Relaxed point defects in Sr4TiN4 (P-1)

Each is one defect in a periodic cell, named by the atoms that it adds and removes. Nearby atoms may have rearranged, and its site needn't be the most stable one. Unless it was free, the lattice is the bulk crystal's, which may come from another functional.

Ti in place of one N atom (N23Sr24Ti7, charge +4, atomic moments summing to 0.7 μB), loosely relaxed in r2SCAN:
54
Lattice="0.5076 -5.2831 8.8084 -8.8401 -5.7957 0.1328 1.1054 -6.4039 -8.814" pbc="T T T"
N -3.352 -9.311 -5.809
Sr -1.246 -7.439 -5.618
N -7.765 -11.768 -5.325
Sr -5.667 -10.374 -5.043
Sr -4.362 -7.618 -3.857
Sr -6.738 -13.463 -3.764
N -4.631 -12.111 -3.489
Sr 0.12 -4.575 -3.491
Sr -2.439 -10.541 -3.44
N -6.657 -8.55 -2.983
N -0.301 -8.767 -2.935
Ti -3.908 -13.426 -2.226
Ti -8.129 -7.433 -2.148
Ti -1.497 -7.608 -2.01
N -0.772 -2.802 -1.75
N -5.472 -14.415 -1.631
N -3.243 -8.248 -1.55
Sr -5.082 -10.633 -1.501
Sr -2.952 -4.517 -1.533
Sr 1.191 -10.449 -1.41
N -3.115 -12.214 -0.886
N -7.465 -6.292 -0.725
Sr -5.71 -7.898 -0.513
N -1.109 -6.715 -0.359
Sr -7.288 -13.206 -0.237
Sr 0.023 -4.266 0.111
Sr -2.164 -10.085 0.193
Sr -6.315 -4.283 0.248
Ti -3.155 -7.183 0.324
N -6.399 -10.882 0.614
N -3.978 -5.475 0.673
N -0.023 -11.141 0.841
Sr -4.357 -12.86 1.318
N -4 -8.62 1.444
Sr -8.468 -6.975 1.517
N -6.539 -14.616 1.688
N -1.669 -3.086 1.653
Ti 0.803 -9.95 2.144
Ti -5.626 -9.879 2.083
Sr -0.899 -6.751 2.108
Ti -3.203 -4.153 2.121
N -6.845 -8.721 3.038
Sr -4.767 -6.848 3.238
N -4.838 -11.179 3.287
N -0.415 -8.85 3.256
N -2.528 -5.329 3.461
Sr -6.946 -12.756 3.559
Sr -2.824 -9.649 3.625
Sr -0.407 -3.865 3.824
Sr -1.603 -7.063 5.146
N 0.554 -5.69 5.22
Sr -5.94 -9.939 5.404
N -3.81 -8.309 5.679
Sr -1.984 -6.834 8.563

Ti in place of one N atom (N23Sr24Ti7, charge +6, atomic moments summing to 0.4 μB), relaxed in r2SCAN:
54
Lattice="0.5076 -5.2831 8.8084 -8.8401 -5.7957 0.1328 1.1054 -6.4039 -8.814" pbc="T T T"
Sr -5.365 -10.776 -5.589
N -3.412 -9.125 -5.617
Sr -1.306 -7.522 -5.418
N -7.775 -11.634 -5.097
Sr -6.859 -13.532 -3.768
Sr -4.47 -7.688 -3.78
N -4.713 -12.095 -3.473
Sr -0.428 -4.817 -3.477
N -2.466 -6.314 -3.317
Sr -2.507 -10.591 -3.222
N -0.483 -8.734 -2.972
Sr -6.088 -10.42 -2.34
Ti -4.068 -13.26 -2.084
Ti -1.729 -7.586 -2.083
Ti -8.179 -7.373 -2.037
N -5.634 -14.292 -1.665
N -0.701 -2.843 -1.729
Sr 1.18 -10.37 -1.471
N -3.64 -8.916 -1.534
Sr -2.993 -4.587 -1.298
N -7.347 -6.336 -0.717
N -3.289 -11.937 -0.63
N -0.96 -6.573 -0.639
Sr -7.255 -13.059 -0.158
Sr -0.968 -13.12 -0.232
Ti -4.161 -10.258 -0.193
Sr -5.189 -7.382 -0.013
Sr -4.767 -15.827 0.083
N -6.08 -10.583 0.213
Sr 0.042 -4.215 0.204
Sr -1.514 -9.501 0.453
N 0.204 -11.107 0.819
N -4.228 -5.191 0.953
N -3.957 -9.236 1.512
Sr -8.497 -6.986 1.503
Sr -2.187 -6.797 1.534
Sr -4.319 -12.926 1.596
N -1.767 -3.027 1.631
N -6.456 -14.588 1.758
Ti -5.729 -9.945 2.126
Ti 0.888 -9.939 2.223
Ti -3.337 -4.006 2.249
N -0.591 -8.827 3.005
N -6.863 -8.653 2.981
Sr -7.374 -12.805 3.434
N -5.219 -11.286 3.381
N -2.615 -5.324 3.508
Sr -4.704 -7.044 3.564
Sr -2.924 -9.945 3.754
Sr -0.54 -3.951 3.793
Sr -1.587 -7.131 5.014
Sr -6.024 -9.943 5.449
N 0.51 -5.656 5.364
N -3.919 -8.118 5.872

Ti in place of one N atom (N23Sr24Ti7, charge -2, atomic moments summing to 1.3 μB), loosely relaxed in r2SCAN:
54
Lattice="0.5076 -5.2831 8.8084 -8.8401 -5.7957 0.1328 1.1054 -6.4039 -8.814" pbc="T T T"
Ti -2.773 -8.825 -6.308
N -7.712 -11.668 -5.254
Sr -1.009 -7.066 -5.323
Sr -5.697 -10.302 -4.898
Sr -6.739 -13.506 -3.74
Sr -4.431 -7.474 -3.538
N -4.705 -12.093 -3.392
N -2.158 -6.246 -3.313
Sr -2.373 -10.642 -3.24
Sr 0.053 -4.701 -3.243
N -0.17 -8.768 -2.985
N -6.744 -8.695 -2.895
Ti -3.948 -13.384 -2.137
Ti -1.497 -7.599 -2.098
Ti -8.06 -7.533 -1.959
N -5.5 -14.435 -1.572
N -3.07 -8.67 -1.605
N -0.735 -2.865 -1.545
Sr -5.18 -10.465 -1.43
Sr 1.261 -10.466 -1.391
Sr -2.9 -4.77 -1.397
N -3.154 -12.117 -0.883
N -0.763 -6.479 -0.676
N -7.322 -6.407 -0.579
Sr -7.333 -13.224 -0.189
Sr -5.073 -7.594 -0.202
Sr -2.264 -10.193 0.363
Sr 0.003 -4.311 0.398
Sr -6.204 -4.237 0.352
N -6.479 -10.978 0.718
N -3.94 -5.691 0.727
N 0.115 -11.007 0.768
Sr -4.578 -12.641 1.348
Sr -1.99 -7.299 1.394
Sr -8.491 -6.951 1.544
N -6.504 -14.55 1.8
N -4.141 -8.986 1.773
N -2.019 -2.816 1.949
Ti -3.208 -4.592 2.034
Ti -5.799 -9.906 2.236
Ti 0.835 -9.866 2.169
N -7.105 -8.655 3.055
N -0.512 -8.853 3.18
Sr -4.78 -6.983 3.408
N -2.442 -5.635 3.431
N -5.21 -11.178 3.536
Sr -7.236 -12.74 3.567
Sr -2.935 -9.969 3.818
Sr -0.535 -3.962 3.882
Sr -1.491 -7.265 5.038
N 0.534 -5.725 5.46
Sr -5.984 -10.026 5.636
N -3.833 -8.165 5.706
Sr -2.097 -6.825 8.558

Ti in place of one N atom (N23Sr24Ti7, charge -4, atomic moments summing to 0.4 μB), relaxed in r2SCAN:
54
Lattice="0.5076 -5.2831 8.8084 -8.8401 -5.7957 0.1328 1.1054 -6.4039 -8.814" pbc="T T T"
Ti -3.377 -8.918 -6.084
N -7.813 -11.73 -5.304
Sr -1.041 -7.361 -5.332
Sr -5.815 -10.357 -4.882
Sr -6.744 -13.433 -3.667
N -4.602 -12.139 -3.467
Sr -4.469 -7.472 -3.545
N -2.146 -6.299 -3.343
Sr -0.01 -4.73 -3.3
Sr -2.354 -10.635 -3.229
N -6.748 -8.646 -2.962
N -0.178 -8.82 -2.926
Ti -3.915 -13.386 -2.165
Ti -1.529 -7.624 -2.085
Ti -8.023 -7.525 -1.97
N -5.476 -14.422 -1.573
N -3.115 -8.656 -1.598
N -0.717 -2.845 -1.6
Sr -5.295 -10.49 -1.503
Sr -2.879 -4.782 -1.39
Sr 1.258 -10.484 -1.347
N -3.196 -12.117 -0.882
N -0.855 -6.507 -0.641
N -7.301 -6.409 -0.556
Sr -7.392 -13.165 -0.276
Sr -5.012 -7.512 -0.182
Sr -1.049 -13.286 -0.142
Sr -2.315 -10.172 0.326
Sr 0.037 -4.296 0.312
Sr -6.2 -4.235 0.358
N 0.021 -11.075 0.74
N -6.462 -10.923 0.754
N -3.911 -5.549 0.828
Sr -4.651 -12.609 1.288
Sr -1.972 -7.259 1.464
Sr -8.476 -6.984 1.554
N -6.615 -14.607 1.693
N -4.094 -8.926 1.797
N -1.701 -2.988 1.792
Ti 0.75 -9.921 2.131
Ti -2.986 -4.429 2.095
Ti -5.766 -9.834 2.252
N -7.012 -8.563 3.107
N -0.537 -8.833 3.16
Sr -4.72 -6.881 3.354
N -5.204 -11.115 3.536
N -2.306 -5.587 3.461
Sr -7.171 -12.78 3.554
Sr -2.879 -9.99 3.808
Sr -0.391 -3.971 3.911
Sr -1.454 -7.242 5.087
N 0.608 -5.706 5.457
Sr -5.952 -9.977 5.623
N -3.764 -8.196 5.751

Ti in place of one Sr atom (N24Sr23Ti7, charge +2), loosely relaxed in r2SCAN:
54
Lattice="0.5076 -5.2831 8.8084 -8.8401 -5.7957 0.1328 1.1054 -6.4039 -8.814" pbc="T T T"
N -3.328 -9.228 -5.438
Sr -1.276 -7.493 -5.38
N -7.872 -11.804 -5.225
Sr -5.612 -10.498 -5.069
Sr -6.833 -13.555 -3.694
Sr -4.368 -7.634 -3.683
N -4.766 -12.191 -3.27
Sr -2.433 -10.534 -3.297
N -2.243 -6.167 -3.325
Sr 0.047 -4.693 -3.33
N -0.274 -8.772 -2.992
N -6.729 -8.604 -2.958
Ti -1.553 -7.518 -2.072
Ti -3.895 -13.435 -2.049
Ti -7.968 -7.437 -2.026
N -3.127 -8.566 -1.586
N -0.643 -2.707 -1.618
Sr 1.089 -10.499 -1.423
Sr -2.895 -4.536 -1.379
N -5.318 -14.68 -1.335
Sr -5.192 -10.461 -1.338
N -3.177 -12.227 -0.73
N -0.813 -6.429 -0.627
N -7.183 -6.049 -0.637
Sr -7.321 -13.291 -0.121
Sr -4.928 -7.271 -0.143
Ti -6.576 -4.314 0.095
Sr -2.322 -10.071 0.302
Sr 0.121 -4.277 0.302
N -4.724 -4.655 0.694
N -6.387 -11.154 0.824
N -0.045 -11.153 0.828
N -6.247 -15.212 1.428
Sr -4.311 -13.021 1.418
Sr -1.888 -7.125 1.539
Sr -8.398 -6.935 1.538
N -4.123 -8.811 1.726
N -1.84 -3.056 1.676
Ti 0.826 -10.052 2.121
Ti -5.652 -9.962 2.213
Ti -3.442 -4.003 2.208
N -0.308 -8.671 2.989
N -6.982 -8.777 3.145
N -2.699 -5.433 3.33
Sr -7.094 -12.737 3.545
N -4.891 -11.23 3.474
Sr -4.808 -7.025 3.511
Sr -0.5 -4.004 3.739
Sr -2.784 -9.841 3.815
Sr -1.458 -7.109 5.019
N 0.64 -5.702 5.349
Sr -5.938 -10.007 5.523
N -3.746 -8.156 5.733
Sr -2.025 -6.859 8.596
